Relaxed structures from a DFT study of Co(tmeda)Cl2 adsorbed on Co/Si-terminated CoSi(100)

They can include metastable forms and reference structures, such as a clean host or a free molecule. Learned potentials proposed many of the starting structures, and made any amorphous part.

A slab (C6Cl2Co65H16N2Si64, net moment 2.1 μB), relaxed in rev-vdW-DF2 with the first 64 atoms held:
155
Lattice="12.4992 0 0 0 12.4992 0 0 0 27.5" pbc="T T F"
Co 0 2.219 6
Co 6.25 2.219 6
Co 3.125 5.344 6
Co 9.374 5.344 6
Co 0 8.469 6
Co 6.25 8.469 6
Co 3.125 11.594 6
Co 9.374 11.594 6
Si 0.983 0 6.055
Si 7.232 0 6.055
Si 4.107 3.125 6.055
Si 10.357 3.125 6.055
Si 0.983 6.25 6.055
Si 7.232 6.25 6.055
Si 4.107 9.374 6.055
Si 10.357 9.374 6.055
Si 4.687 0.58 6.874
Si 10.937 0.58 6.874
Co 2.468 1.562 6.929
Co 8.718 1.562 6.929
Si 1.562 3.704 6.874
Si 7.812 3.704 6.874
Co 5.593 4.687 6.929
Co 11.842 4.687 6.929
Si 4.687 6.829 6.874
Si 10.937 6.829 6.874
Co 2.468 7.812 6.929
Co 8.718 7.812 6.929
Si 1.562 9.954 6.874
Si 7.812 9.954 6.874
Co 5.593 10.937 6.929
Co 11.842 10.937 6.929
Co 4.687 2.468 8.21
Co 10.937 2.468 8.21
Co 1.562 5.593 8.21
Co 7.812 5.593 8.21
Co 4.687 8.718 8.21
Co 10.937 8.718 8.21
Co 1.562 11.842 8.21
Co 7.812 11.842 8.21
Si 0.58 1.562 8.264
Si 6.829 1.562 8.264
Si 3.704 4.687 8.264
Si 9.954 4.687 8.264
Si 0.58 7.812 8.264
Si 6.829 7.812 8.264
Si 3.704 10.937 8.264
Si 9.954 10.937 8.264
Co 5.344 0 9.138
Co 11.594 0 9.138
Si 3.125 0.983 9.084
Si 9.374 0.983 9.084
Co 2.219 3.125 9.138
Co 8.469 3.125 9.138
Si 0 4.107 9.084
Si 6.25 4.107 9.084
Co 5.344 6.25 9.138
Co 11.594 6.25 9.138
Si 3.125 7.232 9.084
Si 9.374 7.232 9.084
Co 2.219 9.374 9.138
Co 8.469 9.374 9.138
Si 0 10.357 9.084
Si 6.25 10.357 9.084
Co 0.013 2.214 10.427
Co 6.255 2.212 10.425
Co 3.135 5.346 10.427
Co 9.389 5.343 10.426
Co 0.016 8.48 10.429
Co 6.271 8.464 10.422
Co 3.134 11.584 10.425
Co 9.387 11.589 10.429
Si 4.105 3.119 10.494
Si 10.359 3.131 10.479
Si 7.236 6.249 10.493
Si 0.986 6.25 10.493
Si 4.113 9.37 10.483
Si 10.364 9.381 10.498
Si 0.983 12.492 10.488
Si 7.229 12.494 10.489
Si 4.687 0.563 11.304
Si 10.944 0.573 11.318
Co 2.484 1.532 11.303
Co 8.719 1.541 11.292
Si 1.569 3.697 11.304
Si 7.812 3.695 11.298
Co 5.608 4.65 11.309
Co 11.86 4.668 11.308
Si 4.708 6.811 11.295
Si 10.944 6.825 11.303
Co 2.488 7.796 11.33
Co 8.742 7.791 11.313
Si 1.578 9.938 11.332
Si 7.819 9.945 11.303
Co 5.614 10.906 11.306
Co 11.846 10.946 11.368
Co 4.718 2.473 12.616
Co 10.961 2.49 12.586
Co 1.605 5.608 12.62
Co 7.86 5.609 12.609
Co 4.756 8.727 12.588
Co 10.989 8.74 12.623
Co 1.59 11.85 12.61
Co 7.856 11.869 12.617
Si 0.596 1.543 12.782
Si 6.838 1.544 12.845
Si 9.986 4.672 12.845
Si 0.604 7.786 12.811
Si 6.872 7.793 12.847
Si 3.723 10.896 12.809
Si 9.975 10.934 12.817
Si 3.732 4.649 12.85
Si 9.415 0.972 13.433
Co 2.19 3.061 13.413
Co 8.456 3.079 13.408
Co 5.354 6.184 13.396
Co 11.583 6.201 13.414
Co 8.463 9.334 13.414
Co 5.316 12.433 13.413
Si 3.193 0.918 13.477
Si 0.081 4.063 13.471
Si 6.343 4.059 13.474
Si 3.258 7.151 13.455
Si 9.468 7.198 13.474
Co 2.261 9.241 13.474
Si 0.064 10.29 13.524
Si 6.34 10.316 13.475
Co 11.585 12.467 13.565
H 9.924 9.862 15.599
Co 0.388 11.216 15.631
Cl 11.699 0.658 15.677
Cl 2.144 9.602 15.672
H 11.66 8.257 15.834
C 10.14 10.294 16.588
H 9.92 11.368 16.561
C 11.812 8.614 16.863
N 11.567 10.075 16.911
H 3.221 0.157 17.054
H 0.341 8.383 17.157
H 9.494 9.798 17.337
H 3.231 10.919 17.437
H 1.291 1.496 17.516
H 11.104 8.092 17.534
N 1.364 11.896 17.703
C 2.839 11.892 17.746
C 0.926 0.716 18.195
H 12.334 0.787 18.232
H 1.384 9.901 18.338
C 11.833 10.593 18.279
H 11.282 11.538 18.384
C 0.814 10.818 18.549
H 3.198 12.126 18.768
H 11.42 9.89 19.029
H 1.334 0.897 19.209
H 0.957 11.055 19.625

A slab (C6Cl2Co65H16N2Si64), relaxed in rev-vdW-DF2 with the first 64 atoms held:
155
Lattice="12.4992 0 0 0 12.4992 0 0 0 27.5" pbc="T T F"
Co 0 2.219 6
Co 6.25 2.219 6
Co 3.125 5.344 6
Co 9.374 5.344 6
Co 0 8.469 6
Co 6.25 8.469 6
Co 3.125 11.594 6
Co 9.374 11.594 6
Si 0.983 0 6.055
Si 7.232 0 6.055
Si 4.107 3.125 6.055
Si 10.357 3.125 6.055
Si 0.983 6.25 6.055
Si 7.232 6.25 6.055
Si 4.107 9.374 6.055
Si 10.357 9.374 6.055
Si 4.687 0.58 6.874
Si 10.937 0.58 6.874
Co 2.468 1.562 6.929
Co 8.718 1.562 6.929
Si 1.562 3.704 6.874
Si 7.812 3.704 6.874
Co 5.593 4.687 6.929
Co 11.842 4.687 6.929
Si 4.687 6.829 6.874
Si 10.937 6.829 6.874
Co 2.468 7.812 6.929
Co 8.718 7.812 6.929
Si 1.562 9.954 6.874
Si 7.812 9.954 6.874
Co 5.593 10.937 6.929
Co 11.842 10.937 6.929
Co 4.687 2.468 8.21
Co 10.937 2.468 8.21
Co 1.562 5.593 8.21
Co 7.812 5.593 8.21
Co 4.687 8.718 8.21
Co 10.937 8.718 8.21
Co 1.562 11.842 8.21
Co 7.812 11.842 8.21
Si 0.58 1.562 8.264
Si 6.829 1.562 8.264
Si 3.704 4.687 8.264
Si 9.954 4.687 8.264
Si 0.58 7.812 8.264
Si 6.829 7.812 8.264
Si 3.704 10.937 8.264
Si 9.954 10.937 8.264
Co 5.344 0 9.138
Co 11.594 0 9.138
Si 3.125 0.983 9.084
Si 9.374 0.983 9.084
Co 2.219 3.125 9.138
Co 8.469 3.125 9.138
Si 0 4.107 9.084
Si 6.25 4.107 9.084
Co 5.344 6.25 9.138
Co 11.594 6.25 9.138
Si 3.125 7.232 9.084
Si 9.374 7.232 9.084
Co 2.219 9.374 9.138
Co 8.469 9.374 9.138
Si 0 10.357 9.084
Si 6.25 10.357 9.084
Co 0.009 2.211 10.423
Co 6.26 2.218 10.427
Co 3.14 5.348 10.423
Co 9.403 5.344 10.412
Co 0.013 8.462 10.424
Co 6.273 8.48 10.444
Co 3.14 11.597 10.432
Co 9.381 11.577 10.428
Si 4.11 3.138 10.483
Si 10.361 3.115 10.488
Si 0.987 6.248 10.491
Si 7.246 6.247 10.471
Si 4.117 9.391 10.497
Si 10.357 9.371 10.49
Si 0.979 12.495 10.491
Si 7.234 12.486 10.483
Si 4.698 0.589 11.329
Si 10.939 0.555 11.3
Co 2.473 1.546 11.29
Co 8.732 1.521 11.296
Si 1.565 3.698 11.294
Si 7.832 3.687 11.28
Co 11.866 4.648 11.306
Co 5.6 4.699 11.324
Si 4.704 6.824 11.318
Si 10.962 6.806 11.297
Co 2.483 7.794 11.301
Co 8.739 7.791 11.33
Si 1.563 9.949 11.298
Co 11.851 10.904 11.311
Si 7.825 9.93 11.364
Co 5.592 10.963 11.362
Co 4.714 2.519 12.603
Co 10.976 2.468 12.606
Co 1.621 5.613 12.613
Co 7.88 5.584 12.567
Co 4.698 8.716 12.609
Co 10.981 8.716 12.601
Co 7.833 11.847 12.607
Co 1.604 11.868 12.613
Si 6.833 1.526 12.783
Si 6.854 7.739 12.757
Si 0.608 7.799 12.848
Si 3.73 10.941 12.842
Si 0.598 1.54 12.859
Si 9.997 4.643 12.852
Si 3.747 4.681 12.853
Si 9.946 10.872 12.866
Si 9.456 0.908 13.449
Si 3.173 0.978 13.412
Co 2.205 3.088 13.398
Co 8.459 3.053 13.377
Si 6.359 4.037 13.42
Co 11.613 6.175 13.399
Si 3.2 7.191 13.426
Co 2.205 9.331 13.403
Co 11.565 12.426 13.405
Si 0.1 4.055 13.467
Si 9.512 7.112 13.454
Si 0.085 10.311 13.465
Si 6.252 10.43 13.541
Co 5.304 0.016 13.608
Co 5.362 6.162 13.551
Co 8.505 9.191 13.55
Co 6.297 8.623 14.779
H 3.986 10.805 15.482
H 6.618 2.159 15.586
H 3.025 8.729 15.64
H 7.597 0.668 15.713
Cl 6.066 6.372 15.681
N 5.503 0.361 15.787
Cl 8.274 9.191 15.77
H 4.247 2.063 15.894
C 6.7 1.182 16.08
H 6.606 11.11 16.136
H 3.412 0.513 16.187
C 4.339 1.076 16.365
C 4.516 10.642 16.435
H 3.857 7.371 16.468
C 3.644 8.445 16.509
N 4.906 9.213 16.48
C 5.701 11.587 16.535
H 6.79 1.34 17.171
H 3.794 10.835 17.254
H 3.074 8.678 17.428
H 4.48 1.204 17.455
H 5.898 11.845 17.594
H 5.837 7.866 17.817
C 5.62 8.939 17.753
H 6.566 9.488 17.789
H 4.986 9.236 18.61

A slab (C6Cl2Co65H16N2Si64), relaxed in rev-vdW-DF2 with the first 64 atoms held:
155
Lattice="12.4992 0 0 0 12.4992 0 0 0 27.5" pbc="T T F"
Co 0 2.219 6
Co 6.25 2.219 6
Co 3.125 5.344 6
Co 9.374 5.344 6
Co 0 8.469 6
Co 6.25 8.469 6
Co 3.125 11.594 6
Co 9.374 11.594 6
Si 0.983 0 6.055
Si 7.232 0 6.055
Si 4.107 3.125 6.055
Si 10.357 3.125 6.055
Si 0.983 6.25 6.055
Si 7.232 6.25 6.055
Si 4.107 9.374 6.055
Si 10.357 9.374 6.055
Si 4.687 0.58 6.874
Si 10.937 0.58 6.874
Co 2.468 1.562 6.929
Co 8.718 1.562 6.929
Si 1.562 3.704 6.874
Si 7.812 3.704 6.874
Co 5.593 4.687 6.929
Co 11.842 4.687 6.929
Si 4.687 6.829 6.874
Si 10.937 6.829 6.874
Co 2.468 7.812 6.929
Co 8.718 7.812 6.929
Si 1.562 9.954 6.874
Si 7.812 9.954 6.874
Co 5.593 10.937 6.929
Co 11.842 10.937 6.929
Co 4.687 2.468 8.21
Co 10.937 2.468 8.21
Co 1.562 5.593 8.21
Co 7.812 5.593 8.21
Co 4.687 8.718 8.21
Co 10.937 8.718 8.21
Co 1.562 11.842 8.21
Co 7.812 11.842 8.21
Si 0.58 1.562 8.264
Si 6.829 1.562 8.264
Si 3.704 4.687 8.264
Si 9.954 4.687 8.264
Si 0.58 7.812 8.264
Si 6.829 7.812 8.264
Si 3.704 10.937 8.264
Si 9.954 10.937 8.264
Co 5.344 0 9.138
Co 11.594 0 9.138
Si 3.125 0.983 9.084
Si 9.374 0.983 9.084
Co 2.219 3.125 9.138
Co 8.469 3.125 9.138
Si 0 4.107 9.084
Si 6.25 4.107 9.084
Co 5.344 6.25 9.138
Co 11.594 6.25 9.138
Si 3.125 7.232 9.084
Si 9.374 7.232 9.084
Co 2.219 9.374 9.138
Co 8.469 9.374 9.138
Si 0 10.357 9.084
Si 6.25 10.357 9.084
Co 0.01 2.214 10.426
Co 6.262 2.212 10.427
Co 3.136 5.339 10.426
Co 9.389 5.351 10.428
Co 0.016 8.463 10.423
Co 6.264 8.472 10.427
Co 3.138 11.592 10.424
Co 9.391 11.585 10.42
Si 0.984 0 10.49
Si 4.109 3.124 10.487
Si 10.356 3.121 10.494
Si 0.983 6.247 10.494
Si 7.239 6.249 10.491
Si 4.113 9.376 10.489
Si 10.361 9.372 10.486
Si 7.233 12.49 10.479
Si 4.708 0.566 11.329
Si 10.941 0.566 11.301
Co 2.484 1.536 11.311
Co 8.731 1.532 11.298
Si 1.566 3.691 11.303
Si 7.819 3.695 11.303
Co 5.61 4.664 11.309
Co 11.856 4.654 11.312
Si 4.689 6.818 11.296
Si 10.953 6.817 11.305
Co 2.485 7.79 11.311
Co 8.739 7.808 11.342
Si 1.565 9.947 11.298
Si 7.819 9.935 11.331
Co 11.864 10.909 11.304
Co 5.604 10.923 11.351
Co 4.724 2.498 12.603
Co 10.972 2.476 12.614
Co 1.607 5.608 12.611
Co 7.858 5.608 12.612
Co 4.727 8.727 12.607
Co 10.999 8.739 12.602
Co 7.83 11.833 12.572
Co 1.612 11.869 12.611
Si 0.598 1.54 12.848
Si 6.843 1.53 12.796
Si 3.734 4.671 12.845
Si 0.618 7.794 12.849
Si 6.854 7.795 12.768
Si 3.728 10.929 12.77
Si 9.964 10.906 12.805
Si 9.981 4.657 12.855
Co 2.21 3.074 13.41
Co 8.445 3.057 13.409
Co 5.337 6.204 13.405
Co 11.597 6.191 13.404
Co 2.214 9.335 13.409
Co 11.569 12.437 13.41
Si 9.443 0.913 13.459
Si 3.221 0.963 13.462
Si 0.094 4.061 13.476
Si 6.339 4.065 13.471
Si 3.213 7.194 13.47
Si 9.495 7.185 13.479
Co 8.472 9.296 13.52
Si 0.093 10.323 13.471
Co 5.372 12.409 13.522
Si 6.273 10.243 13.598
H 6.236 7.065 15.283
H 3.155 9.819 15.466
H 3.411 11.584 15.575
Cl 8.379 10.053 15.697
Cl 6.139 12.471 15.706
H 7.841 7.488 15.939
H 4.316 7.893 16.145
Co 6.197 10.279 16.117
C 6.805 7.261 16.209
C 3.223 10.678 16.16
H 2.268 10.778 16.707
H 6.765 6.359 16.846
N 6.194 8.407 16.914
C 4.765 8.065 17.137
N 4.343 10.466 17.103
H 4.38 0.042 17.538
H 4.682 7.125 17.716
C 4.094 9.201 17.855
H 7.991 8.64 17.988
H 3.01 9.025 17.956
C 4.333 11.59 18.077
C 6.92 8.571 18.204
H 6.615 9.491 18.719
H 3.407 11.548 18.678
H 5.205 11.516 18.741
H 6.727 7.702 18.86
H 4.501 9.312 18.87

A slab (C6Cl2Co65H16N2Si64, net moment 2.1 μB), relaxed in rev-vdW-DF2 with the first 64 atoms held:
155
Lattice="12.4992 0 0 0 12.4992 0 0 0 27.5" pbc="T T F"
Co 0 2.219 6
Co 6.25 2.219 6
Co 3.125 5.344 6
Co 9.374 5.344 6
Co 0 8.469 6
Co 6.25 8.469 6
Co 3.125 11.594 6
Co 9.374 11.594 6
Si 0.983 0 6.055
Si 7.232 0 6.055
Si 4.107 3.125 6.055
Si 10.357 3.125 6.055
Si 0.983 6.25 6.055
Si 7.232 6.25 6.055
Si 4.107 9.374 6.055
Si 10.357 9.374 6.055
Si 4.687 0.58 6.874
Si 10.937 0.58 6.874
Co 2.468 1.562 6.929
Co 8.718 1.562 6.929
Si 1.562 3.704 6.874
Si 7.812 3.704 6.874
Co 5.593 4.687 6.929
Co 11.842 4.687 6.929
Si 4.687 6.829 6.874
Si 10.937 6.829 6.874
Co 2.468 7.812 6.929
Co 8.718 7.812 6.929
Si 1.562 9.954 6.874
Si 7.812 9.954 6.874
Co 5.593 10.937 6.929
Co 11.842 10.937 6.929
Co 4.687 2.468 8.21
Co 10.937 2.468 8.21
Co 1.562 5.593 8.21
Co 7.812 5.593 8.21
Co 4.687 8.718 8.21
Co 10.937 8.718 8.21
Co 1.562 11.842 8.21
Co 7.812 11.842 8.21
Si 0.58 1.562 8.264
Si 6.829 1.562 8.264
Si 3.704 4.687 8.264
Si 9.954 4.687 8.264
Si 0.58 7.812 8.264
Si 6.829 7.812 8.264
Si 3.704 10.937 8.264
Si 9.954 10.937 8.264
Co 5.344 0 9.138
Co 11.594 0 9.138
Si 3.125 0.983 9.084
Si 9.374 0.983 9.084
Co 2.219 3.125 9.138
Co 8.469 3.125 9.138
Si 0 4.107 9.084
Si 6.25 4.107 9.084
Co 5.344 6.25 9.138
Co 11.594 6.25 9.138
Si 3.125 7.232 9.084
Si 9.374 7.232 9.084
Co 2.219 9.374 9.138
Co 8.469 9.374 9.138
Si 0 10.357 9.084
Si 6.25 10.357 9.084
Co 0.013 2.213 10.427
Co 6.255 2.212 10.425
Co 3.135 5.346 10.427
Co 9.389 5.343 10.426
Co 0.016 8.48 10.429
Co 6.271 8.464 10.422
Co 3.134 11.583 10.424
Co 9.387 11.589 10.429
Si 4.105 3.118 10.494
Si 10.359 3.13 10.479
Si 0.986 6.25 10.494
Si 7.236 6.249 10.493
Si 4.112 9.37 10.483
Si 10.364 9.381 10.497
Si 0.983 12.492 10.488
Si 7.229 12.494 10.489
Si 4.686 0.563 11.304
Si 10.944 0.572 11.319
Co 2.483 1.532 11.303
Co 8.719 1.541 11.292
Si 1.568 3.697 11.304
Si 7.812 3.695 11.298
Co 5.607 4.65 11.31
Co 11.859 4.667 11.309
Si 4.707 6.811 11.296
Si 10.944 6.824 11.303
Co 2.488 7.796 11.331
Co 8.742 7.791 11.312
Si 1.578 9.938 11.332
Si 7.819 9.945 11.303
Co 5.614 10.906 11.306
Co 11.846 10.946 11.369
Co 4.717 2.473 12.616
Co 10.961 2.488 12.587
Co 1.604 5.607 12.62
Co 7.859 5.608 12.608
Co 4.756 8.727 12.589
Co 10.989 8.739 12.62
Co 1.589 11.849 12.608
Co 7.856 11.869 12.617
Si 0.594 1.54 12.787
Si 6.838 1.544 12.845
Si 9.985 4.671 12.845
Si 0.604 7.786 12.81
Si 6.871 7.792 12.847
Si 3.721 10.895 12.81
Si 9.974 10.933 12.814
Si 3.731 4.649 12.85
Si 9.414 0.972 13.433
Co 2.189 3.06 13.413
Co 8.455 3.079 13.408
Co 5.353 6.183 13.397
Co 11.583 6.201 13.412
Co 8.463 9.333 13.414
Co 5.315 12.433 13.413
Si 3.193 0.918 13.476
Si 0.08 4.062 13.472
Si 6.343 4.059 13.474
Si 3.257 7.152 13.457
Si 9.468 7.197 13.472
Co 2.26 9.242 13.476
Si 0.064 10.29 13.527
Si 6.34 10.316 13.474
Co 11.583 12.462 13.57
H 9.887 9.818 15.559
Cl 11.675 0.628 15.694
Cl 2.122 9.608 15.675
Co 0.34 11.181 15.66
H 11.631 8.217 15.766
C 10.09 10.226 16.562
H 9.871 11.301 16.558
C 11.77 8.545 16.806
N 11.513 10.001 16.896
H 0.299 8.313 17.104
H 3.123 0.13 17.168
H 9.435 9.711 17.291
H 11.06 7.997 17.455
H 3.16 10.884 17.512
H 1.171 1.423 17.643
N 1.273 11.82 17.77
C 2.746 11.843 17.836
C 0.799 0.617 18.288
H 12.206 0.672 18.295
H 1.316 9.808 18.345
C 11.757 10.474 18.285
H 11.191 11.408 18.417
C 0.731 10.71 18.578
H 3.086 12.059 18.869
H 11.344 9.74 19.005
H 1.176 0.775 19.319
H 0.859 10.915 19.662
